Relaxed structures: amorphous Al48Zr31La21 oxide

A learned potential made each cell by melting and quenching, and DFT then relaxed it at 0 K.

A cell of the glass, with its volume free (Al18La8O63Zr12), relaxed in r2SCAN+rVV10:
101
Lattice="10.8834 0 0 0 10.8834 0 0 0 10.8834" pbc="T T T"
Zr 10.134 3.7 0.055
O 4.284 4.209 0.083
O 1.393 9.128 0.164
O 2.215 5.934 0.383
La 1.78 0.666 0.462
O 3.906 10.628 0.773
O 6.703 6.256 0.902
La 6.561 3.57 1.133
O 9.23 5.184 1.101
O 6.185 1.199 1.322
O 0.883 3.504 1.333
O 4.316 7.719 1.29
O 9.064 2.341 1.361
La 8.394 10.816 1.415
Zr 2.135 7.696 1.469
Zr 2.941 4.279 1.621
O 2.822 2.113 1.911
O 0.288 7.578 2.304
Zr 6.089 7.542 2.414
O 4.721 3.929 2.554
Al 1.231 2.58 2.919
O 2.569 5.959 2.864
O 6.57 9.507 2.85
O 0.639 0.935 2.955
La 4.566 10.828 3.003
Al 9.131 2.64 3.092
O 7.769 3.731 3.252
La 9.735 5.864 3.29
O 7.998 7.456 3.269
O 2.364 8.625 3.379
O 9.871 9.605 3.497
O 10.598 3.402 3.728
O 8.845 1.101 3.842
Al 0.511 8.564 3.848
O 2.417 3.487 3.937
Al 4.195 3.194 4.066
O 5.113 7.033 4.061
Al 10.544 0.238 4.236
Zr 3.188 6.973 4.438
O 4.569 1.561 4.539
Zr 8.076 9.058 4.621
Al 7.195 4.085 4.866
O 0.253 7.084 4.899
O 5.409 4.195 4.965
O 8.248 5.477 5.113
O 0.994 9.977 5.122
O 4.335 9.448 5.444
O 7.193 10.676 5.507
Al 8.316 1.153 5.826
O 10.012 0.633 5.906
O 7.577 2.747 5.921
La 0.886 4.039 5.881
O 3.012 5.488 5.898
O 7.004 7.842 6.037
O 9.563 8.843 5.987
Al 2.567 9.666 5.993
O 2.366 7.944 6.185
Al 5.372 8.394 6.51
Al 7.862 6.365 6.559
Al 10.756 7.492 6.632
La 5.215 0.714 6.788
O 2.002 2.542 6.792
Zr 4.866 4.878 6.806
Al 10.454 10.132 6.96
O 4.6 6.99 7.245
O 2.867 10.863 7.211
O 9.726 3.99 7.254
O 6.84 5.118 7.276
O 5.033 2.944 7.384
Al 2.687 6.668 7.379
O 9.328 6.703 7.446
O 0.867 6.068 7.459
O 8.149 1.253 7.767
O 0.443 8.774 7.792
O 5.782 9.482 7.84
Al 1.875 1.261 7.918
Zr 7.93 3.319 8.116
O 0.293 0.514 8.208
Al 10.202 5.335 8.32
O 9.168 9.943 8.414
O 3.677 4.874 8.476
Al 9.557 0.82 8.98
Zr 7.356 9.169 9.005
O 2.591 7.181 9.072
O 5.093 1.099 9.347
Zr 4.324 2.989 9.294
O 6.969 7.24 9.282
O 2.501 1.893 9.468
O 0.53 4.521 9.511
O 8.819 4.95 9.465
O 9.305 2.446 9.59
O 6.45 3.513 9.629
Al 1.367 6.071 9.718
Zr 10.702 8.984 9.774
O 10.651 6.914 9.899
La 4.692 6.529 10.024
O 10.11 0.051 10.609
Zr 8.429 6.56 10.636
O 6.697 10.067 10.611
O 8.845 8.552 10.7
Al 5.364 0.315 10.863

A cell of the glass, with its volume free (Al18La8O61Zr11), relaxed in r2SCAN+rVV10:
98
Lattice="10.7826 0 0 0 10.7826 0 0 0 10.7826" pbc="T T T"
Zr 9.423 5.156 0.039
O 3.875 8.192 0.008
O 1.047 1.09 0.07
Zr 8.386 0.666 0.162
O 8.48 6.953 0.225
O 0.595 4.696 0.346
O 0.827 8.638 0.737
O 4.019 1.369 0.871
O 6.681 1.618 0.982
Al 6.475 3.594 1.016
Zr 6.515 7.13 1.039
O 9.548 1.883 1.447
O 2.8 4.852 1.393
O 8.407 10.075 1.581
Al 0.447 1.354 1.664
O 5.818 5.294 1.678
Al 3.834 8.727 1.69
O 5.538 8.592 2.022
O 9.493 4.586 2.061
O 1.572 2.606 2.17
O 3.252 10.235 2.387
Zr 0.799 4.515 2.512
O 3.225 7.258 2.465
La 10.094 8.592 2.537
Al 3.915 1.3 2.646
O 7.273 3.524 2.655
O 7.782 7.348 2.688
O 0.379 0.085 2.826
Al 8.947 2.905 2.769
O 4.642 3.052 2.899
Zr 4.104 5.011 2.92
O 0.557 6.557 2.863
La 6.865 9.857 3.337
Al 1.895 10.368 3.505
Al 6.341 2.441 3.74
O 5.346 0.93 3.804
Al 2.05 7.078 3.777
O 8.058 1.547 3.86
O 10.262 3.287 3.977
O 2.312 5.138 4.004
O 1.378 8.792 4.085
La 7.544 5.621 4.184
O 2.846 0.941 4.307
O 5.155 5.987 4.43
O 8.777 9.685 4.724
O 4.875 9.484 4.969
O 6.379 3.451 5.175
Al 4.381 0.331 5.346
Zr 9.197 0.807 5.415
O 2.944 7.283 5.364
O 7.033 7.652 5.4
Al 10.176 3.825 5.657
Zr 4.971 7.618 5.667
O 0.389 0.531 5.805
O 9.375 5.37 5.883
O 3.618 2.986 6.107
Zr 1.914 1.831 6.218
O 9.175 2.604 6.397
O 0.977 3.621 6.353
O 5.526 1.166 6.548
Al 5.327 2.944 6.452
La 1.46 8.818 6.549
Zr 8.06 8.861 6.61
O 3.087 0.095 6.653
La 2.841 5.206 6.686
O 10.004 8.31 6.672
O 7.973 0.134 6.942
O 1.144 6.539 7.252
O 4.761 6.707 7.433
Zr 9.994 6.431 7.62
O 6.087 9.244 7.619
Al 6.146 0.214 7.93
O 5.746 3.862 7.878
O 8.174 7.463 8.183
O 3.283 8.884 8.281
O 1.892 1.594 8.353
La 8.082 3.04 8.359
Al 2.989 10.66 8.449
O 9.561 4.784 8.8
O 1.038 10.057 8.842
Zr 5.013 8.037 9.023
O 4.537 0.485 9.106
Al 0.465 0.936 9.232
O 3.25 4.871 9.16
Al 5.024 4.713 9.267
O 6.886 1.038 9.351
O 9.611 1.501 9.368
O 10.7 7.262 9.479
Al 8.25 8.197 9.763
O 5.677 6.209 9.929
O 9.279 9.618 9.9
Al 0.146 8.956 9.954
O 6.624 8.643 10.264
Al 5.372 1.428 10.477
O 5.212 3.331 10.453
La 2.588 2.994 10.667
O 7.833 3.937 10.683
La 2.077 6.637 10.749

A cell of the glass, with its volume free (Al18La8O63Zr12), relaxed in r2SCAN+rVV10:
101
Lattice="10.9108 0 0 0 10.9108 0 0 0 10.9108" pbc="T T T"
O 7.961 1.7 0.024
La 2.07 9.289 0.208
Al 8.346 5.66 0.255
Al 6.027 10.229 0.347
O 4.578 9.192 0.808
Zr 3.951 1.474 0.89
O 1.702 2.06 1.143
O 7.802 7.106 1.08
O 7.733 10.086 1.09
O 3.892 5.446 1.242
La 5.459 7.069 1.318
O 9.099 4.655 1.408
O 6.477 3.055 1.586
Zr 10.675 3.489 1.612
O 1.357 4.707 1.579
O 5.496 0.418 1.917
O 2.909 10.858 1.901
O 0.448 9.732 2.101
O 10.262 1.571 2.366
Al 2.887 4.622 2.41
La 7.804 1.12 2.535
Zr 1.187 0.68 2.703
O 3.772 3.032 2.731
Al 5.511 3.541 2.903
O 3.199 8.233 3.018
O 6.048 8.483 2.965
Zr 4.5 9.847 2.999
O 5.729 5.149 3.599
Al 10.626 9.182 3.584
O 10.145 3.923 3.65
O 8.946 9.731 3.765
O 2.997 5.435 3.948
O 1.435 2.2 4.137
La 8.315 5.31 4.227
Al 7.247 9.075 4.166
O 5.822 2.498 4.268
O 0.315 7.674 4.312
O 3.124 10.88 4.297
O 6.037 10.449 4.429
Al 10.631 2.549 4.601
Zr 2.416 7.306 4.562
O 0.409 10.495 4.665
Zr 3.624 1.947 4.802
O 7.664 7.475 4.777
O 9.289 1.357 4.885
Al 4.566 5.279 4.981
Al 1.956 10.556 5.601
Al 9.451 10.561 5.594
O 3.858 3.729 5.738
O 4.095 6.84 5.792
O 8.036 3.735 5.994
O 7.762 9.745 5.976
O 2.252 8.878 6.07
O 4.915 1.23 6.197
O 9.401 6.392 6.241
Al 10.882 7.347 6.16
Al 6.326 10.885 6.192
O 10.565 3.09 6.301
O 1.471 6.375 6.29
O 9.967 8.921 6.349
Zr 6.121 3.004 6.411
O 5.854 5.157 6.433
Al 8.298 7.99 6.355
O 2.339 1.137 6.459
O 7.358 1.352 6.615
Al 8.99 2.133 6.603
La 1.613 3.954 7.073
O 9.96 0.461 7.218
Al 4.823 6.217 7.357
O 5.6 10.101 7.615
O 7.358 7.57 7.764
Zr 2.472 7.641 7.874
O 0.271 7.715 7.974
La 8.844 5.036 8.081
O 3.362 5.528 8.096
O 8.76 2.722 8.345
La 3.941 0.877 8.351
O 5.66 2.842 8.374
O 4.639 7.665 8.359
Al 6.121 8.648 8.415
Zr 10.753 9.766 8.403
O 2.03 9.519 8.622
O 0.343 5.195 8.842
O 2.085 2.759 9.032
O 8.899 10.143 9.319
Zr 9.347 1.335 9.611
Al 0.132 6.864 9.557
O 0.308 0.36 9.758
O 1.936 7.108 9.925
O 9.311 6.547 9.981
O 7.215 4.788 10.128
O 6.588 8.877 10.099
La 2.627 4.79 10.234
Al 1.311 1.738 10.279
Zr 6.373 2.912 10.323
O 10.675 8.576 10.329
O 2.798 0.594 10.358
O 5.458 0.775 10.368
O 10.627 2.681 10.57
O 4.365 3.146 10.763
Zr 8.587 8.711 10.799

A cell of the glass, with its volume free (Al18La8O63Zr12), relaxed in r2SCAN+rVV10:
101
Lattice="10.8229 0 0 0 10.8229 0 0 0 10.8229" pbc="T T T"
O 3.12 3.374 0
O 1.616 9.337 0.199
O 5.796 9.875 0.22
Al 4.247 2.021 0.291
O 3.43 0.54 0.726
O 7.725 4.592 0.762
O 2.669 6.485 0.823
O 0.605 1.678 0.885
Al 6.02 4.258 0.88
La 8.954 2.5 1.133
Zr 1.31 3.557 1.11
O 7.378 8.01 1.152
Al 9.155 8.485 1.173
O 9.665 6.784 1.314
Al 7.99 6.19 1.418
O 5.507 2.652 1.497
O 5.222 5.672 1.625
O 3.845 8.891 1.812
O 10.382 3.953 2.228
Al 2.978 7.404 2.248
O 9.873 9.411 2.43
Zr 5.73 9.508 2.379
La 1.534 10.543 2.352
O 7.304 0.082 2.647
O 2.175 4.318 2.739
O 9.941 1.266 3.121
O 7.793 3.095 3.089
O 7.461 6.149 3.108
O 1.511 7.851 3.076
La 10.79 6.099 3.337
Al 5.514 6.344 3.295
Zr 6.31 1.789 3.495
O 4.996 0.086 3.681
O 2.62 1.599 3.717
O 3.81 6.762 3.661
O 5.966 8.099 3.744
Zr 8.947 10.481 3.866
Al 2.216 3.245 4.081
O 2.577 9.836 4.311
Zr 9.506 2.81 4.397
O 5.804 5.076 4.613
Al 3.556 0.433 4.671
O 9.138 4.821 4.767
Al 7.543 5.535 4.759
O 7.878 1.396 4.858
O 0.644 3.202 4.884
O 5.223 2.286 5.104
Zr 2.606 7.875 5.057
O 1.234 6.089 5.266
O 9.958 7.774 5.258
O 3.187 3.894 5.451
O 10.247 0.166 5.56
O 8.013 9.752 5.586
Al 4.967 3.937 5.662
Al 2.262 5.141 6.284
La 6.224 8.49 6.335
O 3.276 0.677 6.412
O 7.526 6.222 6.397
O 4.009 8.91 6.402
O 3.393 6.409 6.547
O 9.425 2.588 6.554
O 1.515 8.622 6.562
Zr 10.446 9.177 6.559
Zr 8.233 0.711 6.761
La 10.001 5.762 6.787
La 1.114 1.916 6.915
O 5.571 3.83 7.313
O 6.295 0.357 7.382
Al 2.757 9.759 7.509
O 1.294 4.587 7.627
Zr 4.592 1.63 7.755
O 1.151 10.606 7.947
O 5.519 6.916 7.993
O 9.158 10.097 8.04
Al 3.783 7.003 8.147
O 10.075 7.646 8.105
O 2.978 2.713 8.288
Al 9.202 2.967 8.29
O 8.621 4.581 8.415
Zr 6.683 5.334 8.404
O 7.939 1.818 8.563
O 3.876 10.635 8.74
O 2.785 8.327 8.812
O 10.664 2.289 8.927
Al 8.719 8.391 8.991
O 7.056 9.134 8.971
Al 2.284 4.132 9.189
O 3.187 5.705 9.239
Zr 6.888 0.3 9.607
O 7.684 6.909 9.629
O 5.358 1.718 9.737
La 10.8 0.145 9.907
O 5.512 4.836 10.095
La 0.931 7.13 10.114
O 0.901 4.685 10.312
Al 6.463 8.128 10.343
O 4.794 7.607 10.41
O 9.712 8.809 10.398
Zr 3.622 9.542 10.5
O 8.432 0.5 10.797
Al 4.184 5.96 10.796

A cell of the glass, with its volume free (Al18La8O61Zr11), relaxed in r2SCAN+rVV10:
98
Lattice="10.9515 0 0 0 10.9515 0 0 0 10.9515" pbc="T T T"
O 1.03 10.135 0.184
O 2.81 7.81 0.453
O 2.693 4.729 0.937
Al 4.432 4.254 1
Al 9.975 4.967 1.025
O 9.662 8.99 0.953
Zr 3.163 9.885 1.03
O 4.841 6 1.242
O 4.986 0.824 1.33
O 5.075 9.205 1.312
O 7.731 1.632 1.421
O 7.193 7.517 1.429
Al 3.034 6.409 1.472
Zr 6.605 10.65 1.591
Al 0.062 9.928 1.786
O 2.622 0.727 1.901
Zr 1.108 2.104 1.904
O 10.704 3.666 1.954
O 10.72 0.669 2.267
O 4.893 3.165 2.296
O 9.815 6.159 2.314
Al 6.132 6.466 2.384
Zr 8.82 7.849 2.537
O 1.589 9.282 2.467
Al 3.98 1.595 2.679
O 6.975 5.028 2.846
O 2.427 6.373 3.093
O 7.824 10.3 3.138
O 2.551 2.769 3.39
La 8.823 1.706 3.504
O 10.199 9.086 3.46
Al 5.932 3.872 3.575
O 5.273 7.316 3.616
La 0.399 5.045 3.929
O 4.455 0.596 4.082
O 7.824 7.889 4.329
O 6.684 2.523 4.409
O 4.603 4.687 4.415
Zr 1.184 9.002 4.455
O 10.466 2.774 4.644
O 3.272 8.606 4.665
Al 3.275 3.546 4.827
Zr 3.608 6.548 4.774
Al 6.143 8.092 4.956
O 0.867 7.204 5.244
Zr 8.8 9.576 5.209
Al 3.838 10.199 5.162
O 2.059 10.627 5.303
O 5.702 9.772 5.351
O 2.206 4.75 5.5
Zr 5.963 1.016 5.611
O 8.032 0.449 5.656
O 10.677 10.037 5.791
O 4.246 2.552 5.905
O 10.545 5.006 6.063
O 5.485 6.981 6.118
O 1.552 1.915 6.476
Al 0.899 0.165 6.638
Zr 10.56 3.034 6.658
O 3.034 6.787 6.725
O 3.95 0.034 6.922
O 8.295 8.613 6.868
Al 3.203 1.703 7
Zr 1.04 6.124 7.025
O 8.67 2.914 7.257
O 6.146 1.491 7.518
Al 4.533 7.038 7.582
O 10.635 1.052 7.726
O 10.573 7.257 8.002
La 6.72 4.118 8.079
Al 8.795 7.406 8.06
O 1.63 10.286 8.15
La 8.342 0.724 8.171
Al 3.379 10.002 8.342
O 0.157 4.161 8.43
O 8.501 5.629 8.361
O 4.367 8.571 8.403
O 3.249 2.156 8.65
O 5.376 6.047 8.757
O 1.963 6.215 8.892
Al 9.809 4.951 9.349
O 9.96 9.911 9.353
O 7.208 2.424 9.649
O 8.061 7.93 9.592
Zr 0.384 0.539 9.691
La 2.27 4.038 9.665
La 5.069 1.456 9.906
La 0.815 7.91 9.943
O 3.616 10.444 10.05
O 9.617 1.39 10.236
La 5.717 7.83 10.348
O 4.691 3.642 10.379
Al 8.736 9.307 10.416
O 10.697 5.856 10.634
O 7.244 10.246 10.657
O 8.96 4.099 10.792
O 1.255 2.1 10.851
Al 8.385 2.405 10.935

A cell of the glass, with its volume free (Al18La8O63Zr12), relaxed in r2SCAN+rVV10:
101
Lattice="10.8828 0 0 0 10.8828 0 0 0 10.8828" pbc="T T T"
O 0.397 3.26 0.03
Al 7.224 1.909 0.135
O 10.469 10.501 0.147
Zr 5.113 7.858 0.211
Al 4.791 3.559 0.257
La 1.51 1.174 0.492
O 6.511 3.449 0.544
O 10.47 7.586 0.515
Zr 4.983 0.141 0.708
O 4.039 2.006 0.651
O 3.471 7.132 1.048
O 1.606 8.941 1.032
O 9.312 5.27 1.194
Al 10.613 9.21 1.321
O 6.734 0.884 1.536
O 6.681 7.214 1.476
O 4.129 4.455 1.63
O 1.301 5.699 1.551
Al 7.297 8.897 1.75
O 3.252 0.113 1.938
Zr 10.842 3.907 1.892
O 5.324 9.271 1.867
O 9.022 8.885 2.192
La 7.086 5.037 2.266
O 1.317 2.448 2.392
O 9.266 2.999 2.713
Zr 3.158 5.904 2.702
Zr 2.281 9.45 2.979
La 3.476 2.455 3.064
O 0.234 9.587 3.085
La 10.474 6.784 3.276
O 4.766 6.873 3.533
O 7.081 9.436 3.553
O 5.897 3.445 3.677
O 2.084 7.481 3.682
La 6.924 1.372 3.829
Al 5.495 8.541 3.778
O 0.43 4.688 3.89
O 8.506 5.678 3.946
O 9.147 0.75 4.045
Al 9.667 2.421 4.323
O 3.999 9.456 4.3
Zr 9.172 9.623 4.298
O 2.079 0.166 4.415
O 3.117 4.644 4.43
O 4.727 1.39 4.85
O 9.867 7.949 5.183
O 0.28 2.355 5.259
O 8.36 3.074 5.323
Al 0.827 0.705 5.505
Al 8.504 4.843 5.475
O 5.758 8.148 5.533
La 5.139 3.927 5.796
Zr 1.135 4.378 5.812
La 3.576 7.174 5.758
Zr 3.704 10.873 5.808
O 10.445 10.493 5.994
O 7.968 9.932 6.103
O 10.03 5.09 6.347
O 7.066 5.383 6.349
O 1.512 6.246 6.5
Al 6.513 9.145 6.681
O 2.054 0.965 6.799
O 2.842 3.733 6.909
O 3.043 9.175 6.927
O 5.464 10.504 7.188
Al 9.116 10.772 7.209
La 10.491 7.17 7.324
O 4.947 2.166 7.532
O 4.756 5.818 7.521
O 7.863 1.209 7.662
Al 6.125 1.006 8.117
O 0.24 3.252 8.097
O 6.827 8.151 8.097
Al 1.143 1.565 8.204
O 10.374 0.799 8.28
Al 3.616 3 8.316
Zr 6.809 5.949 8.278
Zr 9.071 2.729 8.519
O 9.239 9.477 8.565
O 7.889 4.294 8.66
Zr 2.806 9.298 8.859
O 0.873 8.51 9.098
O 1.589 0.029 9.237
Al 3.993 5.728 9.154
O 2.258 2.471 9.281
O 3.362 7.46 9.405
Al 7.932 8.607 9.407
Al 10.777 10.12 9.351
O 4.517 3.983 9.461
Al 1.03 4.136 9.52
O 8.457 6.904 9.488
O 0.007 5.69 9.62
O 2.383 5.261 9.758
O 6.107 1.05 9.881
O 5.582 6.225 9.971
O 4.326 9.713 10.196
O 8.768 2.1 10.289
Al 9.583 6.236 10.666
Zr 1.577 6.991 10.807
O 7.116 9.208 10.818
